Relaxed structures: R-3m CuAlO2(01-12) on F-43m BAs(110)

3 cells of CuAlO2(01-12) on 3 of BAs(110), with [01-1-1] along [1-1-2]; the film is strained by −0.4% and −2.6% in the plane and +1.0% along its normal. The learned potential PET-MAD placed the film on the substrate, for up to three pairs of terminations. DFT then relaxed up to 6 Å on each side of the interface, with the rest of the substrate held and the rest of the film rigid, and the same atoms of each slab alone.

The interface (24 Al, 42 As, 42 B, 24 Cu and 48 O atoms), relaxed in r2SCAN+rVV10:
180
Lattice="3.3803 4.7805 0 -6.7606 4.7805 0 0 0 56" pbc="T T F"
As -0.003 1.116 6.977
As -3.384 5.897 6.977
As -0.003 5.897 6.977
B -1.693 2.119 7.503
B -5.073 6.899 7.503
B -1.693 6.899 7.503
As -5.071 3.611 8.818
As -1.69 3.611 8.818
As 1.69 3.611 8.818
B -3.381 4.776 8.803
B -0.001 4.776 8.803
B -3.381 9.556 8.803
As 0.003 1.188 10.504
B -1.688 2.383 10.521
As -3.378 5.969 10.504
As 0.003 5.969 10.504
B -5.068 7.164 10.521
B -1.688 7.164 10.521
B 0 0 12.196
As -5.07 3.585 12.196
As -1.69 3.585 12.196
As 1.69 3.585 12.196
B -3.38 4.78 12.196
B 0 4.78 12.196
As 0 1.195 13.886
B -1.69 2.39 13.886
B 1.69 2.39 13.886
As -3.38 5.976 13.886
As 0 5.976 13.886
B -1.69 7.171 13.886
B 0 0 15.576
As -5.07 3.585 15.576
As -1.69 3.585 15.576
As 1.69 3.585 15.576
B -3.38 4.78 15.576
B 0 4.78 15.576
As 0 1.195 17.267
B -1.69 2.39 17.267
B 1.69 2.39 17.267
As -3.38 5.976 17.267
As 0 5.976 17.267
B -1.69 7.171 17.267
B 0 0 18.957
As -5.07 3.585 18.957
As -1.69 3.585 18.957
As 1.69 3.585 18.957
B -3.38 4.78 18.957
B 0 4.78 18.957
As 0 1.195 20.647
B -1.69 2.39 20.647
B 1.69 2.39 20.647
As -3.38 5.976 20.647
As 0 5.976 20.647
B -1.69 7.171 20.647
B 0 0 22.337
As -5.07 3.585 22.337
As -1.69 3.585 22.337
As 1.69 3.585 22.337
B -3.38 4.78 22.337
B 0 4.78 22.337
As 0 1.195 24.027
B -1.69 2.39 24.027
B 1.69 2.39 24.027
As -3.38 5.976 24.027
As 0 5.976 24.027
B -1.69 7.171 24.027
As -5.063 3.586 25.722
As -1.693 3.584 25.711
As 1.699 3.596 25.69
B -3.371 4.771 25.701
B -0.001 4.778 25.748
B -3.376 9.554 25.695
B -5.041 7.147 27.324
As 0.004 1.266 27.365
B -1.711 2.376 27.376
As -3.367 5.985 27.395
B -1.662 7.137 27.383
As 0.007 5.955 27.489
B -3.403 9.372 28.68
B -3.409 4.607 28.855
As 1.722 3.553 28.974
As -1.687 3.54 29.078
As -1.743 8.338 29.134
B 0.004 4.701 29.211
O 0.041 5.126 30.625
Cu -3.783 4.468 30.969
Cu -1.782 2.538 31.079
O -2.671 5.968 31.37
O 1.722 2.813 31.569
Cu 0.705 1.372 31.893
Al 1.33 4.534 31.922
Al -0.945 6.187 31.855
Al -3.258 7.576 31.948
O 3.123 4.655 32.304
O -1.388 7.908 32.318
O 0.887 6.29 32.47
O 1.047 4.189 33.748
O -1.172 5.757 33.695
O -3.418 7.363 33.782
Al -1.611 7.541 34.214
Cu 0.062 2.725 34.294
Cu -2.19 4.344 34.304
Al 2.866 4.322 34.255
Cu -4.457 5.938 34.327
Al 0.616 5.936 34.267
O -0.966 1.275 34.781
O -3.223 2.89 34.78
O -5.483 4.478 34.768
O 2.589 3.934 36.104
O 0.337 5.53 36.104
O -1.91 7.12 36.091
Al -1.251 0.891 36.633
Al -3.504 2.484 36.633
Cu 1.567 2.483 36.634
Al -5.758 4.078 36.633
Cu -0.687 4.077 36.634
Cu -2.941 5.67 36.634
O 0.537 1.037 37.163
O -1.716 2.631 37.163
O -3.97 4.224 37.163
O 1.859 5.283 38.486
O -0.395 6.877 38.486
O -2.648 8.47 38.486
Al 0.269 0.649 39.015
Al -1.985 2.243 39.015
Al -4.239 3.836 39.015
Cu 0.832 3.835 39.016
Cu -1.421 5.429 39.016
Cu -3.675 7.022 39.016
O -0.197 2.389 39.545
O -2.451 3.983 39.545
O -4.704 5.576 39.545
O -0.002 0.261 40.868
O -2.256 1.855 40.868
O -4.509 3.448 40.868
Al -0.466 2.001 41.397
Al -2.719 3.595 41.397
Cu 2.352 3.594 41.398
Al -4.973 5.188 41.397
Cu 0.098 5.187 41.398
Cu -2.155 6.781 41.398
O 1.322 2.148 41.927
O -0.931 3.741 41.927
O -3.185 5.335 41.927
O -0.736 1.613 43.25
O -2.99 3.207 43.25
O -5.243 4.8 43.25
Al 1.054 1.76 43.779
Al -1.2 3.353 43.779
Al -3.453 4.947 43.779
Cu 1.618 4.946 43.78
Cu -0.636 6.539 43.78
Cu -2.889 8.133 43.78
O 0.59 3.495 44.302
O -1.664 5.089 44.302
O -3.917 6.682 44.302
O 0.784 1.379 45.644
O -1.47 2.972 45.644
O -3.723 4.566 45.644
Cu 3.145 4.715 46.141
Cu 0.892 6.308 46.141
Cu -1.362 7.902 46.141
Al 0.316 3.108 46.165
Al -1.937 4.702 46.165
Al -4.191 6.295 46.165
O 2.116 3.264 46.627
O -0.137 4.857 46.627
O -2.391 6.451 46.627
O 0.089 2.789 48.11
O -2.164 4.383 48.11
O -4.418 5.976 48.11
Al 1.959 3.041 48.467
Al -0.294 4.634 48.467
Al -2.548 6.228 48.467
Cu -0.955 1.306 48.558
Cu -3.209 2.9 48.558
Cu -5.462 4.494 48.558
O 1.397 4.636 49.057
O -0.856 6.23 49.057
O -3.11 7.823 49.057

The strained slab of R-3m CuAlO2(01-12) alone (24 Al, 24 Cu and 48 O atoms), relaxed in r2SCAN+rVV10:
96
Lattice="3.3803 4.7805 0 -6.7606 4.7805 0 0 0 30.72" pbc="T T F"
O 1.812 2.824 6.511
O -0.441 4.417 6.511
O -2.695 6.011 6.511
Cu 0.79 1.377 7.032
Cu -1.464 2.97 7.032
Cu -3.718 4.564 7.032
Al 1.249 4.417 7.104
Al -1.005 6.01 7.104
Al -3.258 7.604 7.104
O 3.12 4.673 7.46
O 0.866 6.266 7.46
O -1.387 7.86 7.46
O 1.088 4.189 8.933
O -1.166 5.782 8.932
O -3.419 7.376 8.932
Cu 0.062 2.737 9.428
Cu -2.191 4.331 9.428
Al 2.889 4.345 9.398
Cu -4.445 5.924 9.428
Al 0.635 5.939 9.398
Al -1.618 7.532 9.398
O -0.961 1.292 9.92
O -3.214 2.885 9.92
O -5.468 4.479 9.92
O 2.611 3.951 11.258
O 0.357 5.544 11.258
O -1.896 7.138 11.258
Al -1.233 0.906 11.787
Al -3.486 2.5 11.787
Cu 1.585 2.499 11.787
Al -5.74 4.093 11.787
Cu -0.669 4.092 11.787
Cu -2.922 5.686 11.787
O 0.555 1.053 12.316
O -1.698 2.646 12.316
O -3.952 4.24 12.316
O 1.877 5.298 13.639
O -0.377 6.892 13.639
O -2.63 8.485 13.639
Al 0.287 0.665 14.168
Al -1.967 2.258 14.168
Al -4.221 3.852 14.168
Cu 0.85 3.851 14.169
Cu -1.403 5.444 14.169
Cu -3.657 7.038 14.169
O -0.179 2.405 14.698
O -2.433 3.998 14.698
O -4.686 5.592 14.698
O 0.016 0.277 16.021
O -2.237 1.87 16.021
O -4.491 3.463 16.021
Al -0.448 2.017 16.55
Al -2.701 3.61 16.55
Cu 2.37 3.609 16.551
Al -4.955 5.204 16.55
Cu 0.116 5.203 16.551
Cu -2.137 6.796 16.551
O 1.34 2.163 17.08
O -0.913 3.757 17.08
O -3.167 5.35 17.08
O -0.718 1.629 18.403
O -2.972 3.222 18.403
O -5.225 4.815 18.403
Al 1.072 1.775 18.932
Al -1.182 3.369 18.932
Al -3.435 4.962 18.932
Cu 1.636 4.961 18.933
Cu -0.618 6.555 18.933
Cu -2.871 8.148 18.933
O 0.608 3.511 19.455
O -1.646 5.104 19.455
O -3.899 6.698 19.455
O 0.802 1.394 20.797
O -1.452 2.988 20.797
O -3.705 4.581 20.797
Al 0.334 3.124 21.318
Al -1.919 4.717 21.318
Cu 3.164 4.73 21.294
Al -4.173 6.311 21.318
Cu 0.91 6.323 21.294
Cu -1.344 7.917 21.294
O 2.134 3.279 21.78
O -0.119 4.873 21.78
O -2.373 6.466 21.78
O 0.107 2.804 23.263
O -2.146 4.398 23.263
O -4.4 5.992 23.263
Al 1.977 3.056 23.62
Al -0.276 4.649 23.62
Al -2.53 6.243 23.62
Cu -0.937 1.322 23.711
Cu -3.19 2.915 23.711
Cu -5.444 4.509 23.711
O 1.415 4.652 24.21
O -0.838 6.245 24.21
O -3.092 7.839 24.21
